Relaxed structures from a DFT study of these cases:
- Ge in place of one W atom 1.2 Å below the Si-terminated tetragonal WSi2(112) surface
- Ge in place of one W atom 3.1 Å below the Si-terminated tetragonal WSi2(112) surface
- Ge in place of one W atom 5.1 Å below the Si-terminated tetragonal WSi2(112) surface

They can include metastable forms, forms that only their symmetry keeps from distorting, and reference structures, such as a clean host or a free molecule. Many lattices were held, and may come from another functional. Learned potentials proposed many of the starting structures, and made any amorphous part.

A slab (1 Ge, 48 Si and 19 W atoms), relaxed in rev-vdW-DF2 with the first 20 atoms held:
68
Lattice="9.1245 0 0 -4.5622 9.0855 0 0 0 24" pbc="T T F"
Si 2.281 3.577 5.5
Si 6.843 3.577 5.5
Si -2.281 8.12 5.5
Si 2.281 8.12 5.5
Si 0 2.423 6.17
Si 4.562 2.423 6.17
Si 0 6.966 6.17
Si 4.562 6.966 6.17
W 2.281 1.302 6.821
W 6.843 1.302 6.821
W -2.281 5.844 6.821
W 2.281 5.844 6.821
Si 0 0.18 7.473
Si 4.562 0.18 7.473
Si 0 4.723 7.473
Si 4.562 4.723 7.473
Si 2.281 3.569 8.143
Si 6.843 3.569 8.143
Si -2.281 8.111 8.143
Si 2.281 8.111 8.143
W -0.006 2.437 8.818
W 4.567 2.437 8.821
W 0.004 6.985 8.815
W 4.558 6.982 8.817
Si 2.28 1.303 9.418
Si 6.84 1.298 9.42
Si 2.279 5.844 9.436
Si -2.28 5.85 9.416
Si 0.003 0.153 10.108
Si 4.56 0.158 10.109
Si 0.004 4.699 10.106
Si 4.56 4.698 10.109
W 2.278 3.562 10.764
W 6.837 3.575 10.781
W -2.281 8.119 10.768
W 2.282 8.098 10.795
Si 0.007 2.433 11.437
Si 0.002 6.983 11.445
Si 4.572 6.981 11.441
Si 4.549 2.448 11.46
Si 2.286 1.328 12.124
Si 6.829 1.306 12.102
Si 2.28 5.796 12.128
Si -2.273 5.852 12.093
W -0.005 0.158 12.736
W 4.564 0.159 12.739
W -0.012 4.694 12.725
W 4.558 4.719 12.751
Si 2.309 8.143 13.314
Si 6.833 3.543 13.367
Si 2.274 3.65 13.417
Si -2.268 8.112 13.368
Si -0.015 2.399 14.139
Si -0.003 6.952 14.133
Si 4.521 2.508 14.228
Si 4.597 6.986 14.153
W -2.249 5.797 14.649
W 2.27 1.294 14.674
W 6.842 1.252 14.665
Si -0.101 4.667 15.321
Si -0.071 0.15 15.398
Si 4.567 0.285 15.365
Si 4.602 4.778 15.404
Si 1.9 7.536 15.565
Si -2.483 8.028 15.84
Si 6.644 3.453 15.867
Si 1.884 3.453 16.014
Ge 2.902 5.542 16.986

A slab (1 Ge, 48 Si and 19 W atoms), relaxed in rev-vdW-DF2 with the first 20 atoms held:
68
Lattice="9.1245 0 0 -4.5622 9.0855 0 0 0 24" pbc="T T F"
Si 2.281 3.577 5.5
Si 6.843 3.577 5.5
Si -2.281 8.12 5.5
Si 2.281 8.12 5.5
Si 0 2.423 6.17
Si 4.562 2.423 6.17
Si 0 6.966 6.17
Si 4.562 6.966 6.17
W 2.281 1.302 6.821
W 6.843 1.302 6.821
W -2.281 5.844 6.821
W 2.281 5.844 6.821
Si 0 0.18 7.473
Si 4.562 0.18 7.473
Si 0 4.723 7.473
Si 4.562 4.723 7.473
Si 2.281 3.569 8.143
Si 6.843 3.569 8.143
Si -2.281 8.111 8.143
Si 2.281 8.111 8.143
W -0.005 2.437 8.815
W 4.568 2.438 8.822
W 0.001 6.982 8.814
W 4.559 6.982 8.811
Si 2.281 1.304 9.42
Si 6.844 1.299 9.421
Si -2.284 5.846 9.416
Si 2.281 5.845 9.439
Si 0.004 0.157 10.109
Si 4.557 0.156 10.111
Si 0.005 4.697 10.113
Si 4.556 4.7 10.109
W 2.279 3.561 10.771
W 6.85 3.575 10.784
W -2.285 8.116 10.767
W 2.284 8.103 10.789
Si 0.007 2.437 11.445
Si -0.002 6.978 11.422
Si 4.56 6.979 11.438
Si 4.557 2.438 11.455
Si 2.285 1.315 12.12
Si 6.85 1.299 12.106
Si -2.292 5.85 12.094
Si 2.282 5.828 12.147
W 4.573 0.148 12.749
W -0.002 0.167 12.738
W 4.57 4.706 12.726
W -0.002 4.719 12.76
Si 2.258 8.134 13.34
Si 6.83 3.553 13.362
Si 2.29 3.654 13.379
Si -2.272 8.092 13.36
Si 0.028 2.434 14.137
Si -0.02 6.941 14.1
Si 4.569 2.452 14.187
Si 4.533 6.932 14.166
W -2.323 5.785 14.642
W 2.301 1.227 14.665
W 6.851 1.28 14.665
Si 4.602 0.217 15.409
Si -0.01 0.255 15.379
Si 0.15 4.797 15.413
Si 4.489 4.751 15.354
Si 2.69 7.714 15.649
Si 2.352 3.473 15.816
Si 7.003 3.496 15.828
Si -2.417 8.009 15.84
Ge 0.479 7.009 16.684

A slab (1 Ge, 48 Si and 19 W atoms), relaxed in rev-vdW-DF2 with the first 20 atoms held:
68
Lattice="9.1245 0 0 -4.5622 9.0855 0 0 0 24" pbc="T T F"
Si 2.281 3.577 5.5
Si 6.843 3.577 5.5
Si -2.281 8.12 5.5
Si 2.281 8.12 5.5
Si 0 2.423 6.17
Si 4.562 2.423 6.17
Si 0 6.966 6.17
Si 4.562 6.966 6.17
W 2.281 1.302 6.821
W 6.843 1.302 6.821
W -2.281 5.844 6.821
W 2.281 5.844 6.821
Si 0 0.18 7.473
Si 4.562 0.18 7.473
Si 0 4.723 7.473
Si 4.562 4.723 7.473
Si 2.281 3.569 8.143
Si 6.843 3.569 8.143
Si -2.281 8.111 8.143
Si 2.281 8.111 8.143
W -0.007 2.435 8.816
W 4.57 2.435 8.82
W 0.004 6.983 8.81
W 4.558 6.983 8.813
Si 2.28 1.302 9.416
Si 6.842 1.299 9.422
Si -2.282 5.849 9.416
Si 2.28 5.846 9.434
Si 0.003 0.153 10.108
Si 4.56 0.151 10.109
Si 0.008 4.702 10.106
Si 4.556 4.702 10.109
W 2.283 3.562 10.759
W 6.839 3.575 10.785
W -2.279 8.117 10.762
W 2.276 8.1 10.814
Si 0.012 2.439 11.444
Si 0.004 6.978 11.44
Si 4.555 6.98 11.443
Si 4.548 2.441 11.452
Si 2.278 1.321 12.112
Si 6.85 1.302 12.088
Si 2.278 5.816 12.117
Si -2.285 5.852 12.097
W -0.009 0.164 12.729
W -0.007 4.704 12.716
W 4.563 4.71 12.729
W 4.572 0.154 12.765
Si 6.833 3.58 13.366
Si 2.279 3.658 13.404
Si -2.283 8.096 13.351
Si 2.272 8.157 13.426
Si -0.056 6.954 14.108
Si 4.586 6.981 14.138
Si 0.017 2.433 14.159
Si 4.548 2.425 14.175
W 2.274 1.229 14.646
W 6.854 1.339 14.671
W -2.285 5.806 14.677
Si 0.278 4.849 15.307
Si 4.314 4.839 15.332
Si 4.534 0.157 15.398
Si 9.04 0.16 15.366
Ge 2.263 6.79 15.637
Si 6.903 3.547 15.82
Si 2.293 3.378 15.865
Si -2.536 8.036 15.861
Si 1.886 8.947 16.811

A slab (1 Ge, 48 Si and 19 W atoms), relaxed in rev-vdW-DF2 with the first 20 atoms held:
68
Lattice="9.1245 0 0 -4.5622 9.0855 0 0 0 24" pbc="T T F"
Si 2.281 3.577 5.5
Si 6.843 3.577 5.5
Si -2.281 8.12 5.5
Si 2.281 8.12 5.5
Si 0 2.423 6.17
Si 4.562 2.423 6.17
Si 0 6.966 6.17
Si 4.562 6.966 6.17
W 2.281 1.302 6.821
W 6.843 1.302 6.821
W -2.281 5.844 6.821
W 2.281 5.844 6.821
Si 0 0.18 7.473
Si 4.562 0.18 7.473
Si 0 4.723 7.473
Si 4.562 4.723 7.473
Si 2.281 3.569 8.143
Si 6.843 3.569 8.143
Si -2.281 8.111 8.143
Si 2.281 8.111 8.143
W 0.001 2.419 8.821
W -0.001 6.976 8.85
W 4.563 6.977 8.839
W 4.562 2.456 8.879
Si 2.285 1.299 9.43
Si 6.838 1.298 9.428
Si -2.295 5.852 9.429
Si 2.294 5.852 9.43
Si -0.001 4.663 9.94
Si 0.001 0.122 10.105
Si 4.563 0.167 10.131
Si 4.563 4.71 10.139
W 2.237 3.59 10.822
W 6.886 3.59 10.819
W -2.28 8.109 10.802
W 2.283 8.11 10.8
Si -0.001 2.316 11.354
Si 4.564 2.446 11.51
Si 4.565 7.02 11.49
Si 0.003 7.064 11.455
Si 2.286 1.298 12.14
Si 6.841 1.297 12.14
Si -2.358 5.872 12.148
Si 2.37 5.876 12.147
Ge 0.016 4.655 12.467
W 4.564 0.14 12.765
W 0.002 0.188 12.761
W 4.564 4.716 12.752
Si 2.451 3.549 13.406
Si 6.687 3.553 13.405
Si -2.267 8.117 13.436
Si 2.268 8.116 13.437
Si 4.563 7.014 14.22
Si 4.566 2.518 14.409
Si -0.002 2.332 14.512
Si 0 7.169 14.492
W 2.291 1.305 14.687
W 6.834 1.303 14.685
W -2.319 5.843 14.687
W 2.323 5.843 14.687
Si -0.004 4.74 14.981
Si 0.003 0.107 15.4
Si 4.566 0.255 15.439
Si 4.562 4.766 15.421
Si 2.135 3.578 15.924
Si 6.944 3.58 15.934
Si -2.296 8.059 16.033
Si 2.307 8.058 16.035

A slab (1 Ge, 48 Si and 19 W atoms), relaxed in rev-vdW-DF2 with the first 20 atoms held:
68
Lattice="9.1245 0 0 -4.5622 9.0855 0 0 0 24" pbc="T T F"
Si 2.281 3.577 5.5
Si 6.843 3.577 5.5
Si -2.281 8.12 5.5
Si 2.281 8.12 5.5
Si 0 2.423 6.17
Si 4.562 2.423 6.17
Si 0 6.966 6.17
Si 4.562 6.966 6.17
W 2.281 1.302 6.821
W 6.843 1.302 6.821
W -2.281 5.844 6.821
W 2.281 5.844 6.821
Si 0 0.18 7.473
Si 4.562 0.18 7.473
Si 0 4.723 7.473
Si 4.562 4.723 7.473
Si 2.281 3.569 8.143
Si 6.843 3.569 8.143
Si -2.281 8.111 8.143
Si 2.281 8.111 8.143
W 0 2.43 8.794
W -0.001 6.978 8.832
W 4.561 6.985 8.816
W 4.562 2.444 8.851
Si 2.274 1.297 9.419
Si 6.849 1.298 9.418
Si -2.285 5.839 9.407
Si 2.284 5.839 9.409
Si 0 0.167 10.112
Si 4.564 0.152 10.125
Si 4.562 4.719 10.121
Si 0.001 4.684 10.16
W 2.277 3.568 10.773
W 6.846 3.569 10.772
W -2.29 8.1 10.778
W 2.289 8.101 10.778
Si 0 2.474 11.402
Si 4.561 2.439 11.488
Si -0.001 7.011 11.459
Si 4.561 6.993 11.452
Si 2.287 1.293 12.097
Si 6.836 1.294 12.096
Si -2.281 5.826 12.083
Si 2.281 5.826 12.084
W 4.564 0.14 12.743
W 0.001 0.218 12.737
W 4.562 4.731 12.734
Si 2.473 3.529 13.327
Si 6.652 3.529 13.327
Ge 0.001 4.831 13.411
Si -2.256 8.097 13.378
Si 2.257 8.097 13.379
Si 4.563 6.988 14.184
Si -0.001 2.331 14.274
Si 4.563 2.541 14.471
Si 0 7.172 14.522
W 2.283 1.272 14.663
W 6.843 1.271 14.662
W -2.276 5.83 14.659
W 2.277 5.832 14.658
Si 0.002 0.128 15.347
Si 4.564 0.259 15.419
Si 4.561 4.779 15.423
Si 1.773 3.52 15.751
Si 7.34 3.518 15.752
Si -2.373 8.047 15.953
Si 2.379 8.049 15.955
Si -0.005 5.152 16.277

A slab (1 Ge, 48 Si and 19 W atoms), relaxed in rev-vdW-DF2 with the first 20 atoms held:
68
Lattice="9.1245 0 0 -4.5622 9.0855 0 0 0 24" pbc="T T F"
Si 2.281 3.577 5.5
Si 6.843 3.577 5.5
Si -2.281 8.12 5.5
Si 2.281 8.12 5.5
Si 0 2.423 6.17
Si 4.562 2.423 6.17
Si 0 6.966 6.17
Si 4.562 6.966 6.17
W 2.281 1.302 6.821
W 6.843 1.302 6.821
W -2.281 5.844 6.821
W 2.281 5.844 6.821
Si 0 0.18 7.473
Si 4.562 0.18 7.473
Si 0 4.723 7.473
Si 4.562 4.723 7.473
Si 2.281 3.569 8.143
Si 6.843 3.569 8.143
Si -2.281 8.111 8.143
Si 2.281 8.111 8.143
W 0.001 2.434 8.796
W 4.56 2.44 8.834
W 0 6.979 8.81
W 4.561 6.984 8.806
Si 2.27 1.294 9.417
Si 6.852 1.296 9.419
Si -2.286 5.836 9.412
Si 2.285 5.84 9.414
Si 4.564 0.141 10.111
Si -0.002 0.17 10.125
Si 4.566 4.714 10.121
Si 0 4.704 10.197
W 2.269 3.566 10.765
W 6.856 3.565 10.772
W -2.285 8.097 10.757
W 2.284 8.102 10.767
Si 0.005 6.975 11.448
Si 4.567 2.44 11.452
Si -0.003 2.494 11.453
Si 4.561 6.974 11.46
Si 2.275 1.294 12.088
Si 6.841 1.304 12.097
Si -2.177 5.783 12.103
Si 2.208 5.793 12.114
W 4.556 0.143 12.704
W -0.003 0.214 12.736
W 4.568 4.692 12.715
Si 2.293 3.588 13.308
Si -2.277 8.082 13.305
Si 2.266 8.077 13.346
Si 6.867 3.601 13.376
Si 4.568 2.434 14.11
Si 4.557 6.997 14.147
Si -0.003 7.036 14.273
Si -0.029 2.336 14.399
W 6.797 1.243 14.638
W -2.336 5.84 14.638
W 2.343 5.796 14.642
W 2.299 1.273 14.653
Si 4.547 0.15 15.32
Ge 0.051 4.64 15.27
Si 4.594 4.786 15.335
Si -0.052 0.134 15.362
Si 2.521 3.496 15.798
Si -2.403 8.043 15.788
Si 2.193 8.031 15.879
Si 6.533 3.413 15.988
Si -1.364 5.001 17.181

A slab (1 Ge, 48 Si and 19 W atoms), relaxed in rev-vdW-DF2 with the first 20 atoms held:
68
Lattice="9.1245 0 0 -4.5622 9.0855 0 0 0 24" pbc="T T F"
Si 2.281 3.577 5.5
Si 6.843 3.577 5.5
Si -2.281 8.12 5.5
Si 2.281 8.12 5.5
Si 0 2.423 6.17
Si 4.562 2.423 6.17
Si 0 6.966 6.17
Si 4.562 6.966 6.17
W 2.281 1.302 6.821
W 6.843 1.302 6.821
W -2.281 5.844 6.821
W 2.281 5.844 6.821
Si 0 0.18 7.473
Si 4.562 0.18 7.473
Si 0 4.723 7.473
Si 4.562 4.723 7.473
Si 2.281 3.569 8.143
Si 6.843 3.569 8.143
Si -2.281 8.111 8.143
Si 2.281 8.111 8.143
W -0.003 2.428 8.846
W 4.564 2.428 8.845
W -0.002 6.987 8.832
W 4.564 6.987 8.832
Si 2.279 1.319 9.42
Si 6.842 1.367 9.383
Si -2.282 5.843 9.44
Si 2.282 5.825 9.357
Si 0.085 0.162 10.115
Si 4.473 0.163 10.113
Si 0.004 4.714 10.122
Si 4.556 4.713 10.121
W 2.283 3.604 10.771
W 6.84 3.563 10.797
W -2.282 8.12 10.779
Ge 2.273 8.213 10.961
Si 0 2.454 11.49
Si 4.562 2.456 11.493
Si -0.088 6.99 11.483
Si 4.646 6.992 11.482
Si 2.281 1.304 12.108
Si -2.282 5.837 12.128
Si 2.28 5.805 12.191
Si 6.843 1.407 12.252
W -0.026 0.162 12.737
W 4.588 0.162 12.736
W 0.001 4.724 12.737
W 4.56 4.727 12.738
Si 2.281 3.559 13.386
Si 6.841 3.602 13.431
Si -2.282 8.098 13.389
Si 2.28 8.147 13.599
Si -0.001 2.502 14.32
Si 4.56 2.505 14.325
Si -0.011 7.034 14.334
Si 4.567 7.036 14.337
W 2.281 1.272 14.649
W 6.841 1.324 14.735
W -2.281 5.835 14.69
W 2.28 5.829 14.694
Si -0.023 0.199 15.398
Si 4.56 0.198 15.392
Si -0.001 4.743 15.383
Si 4.548 4.743 15.385
Si 2.239 3.503 15.92
Si 6.805 3.534 15.988
Si -2.361 8.065 15.952
Si 2.192 8.05 16.094
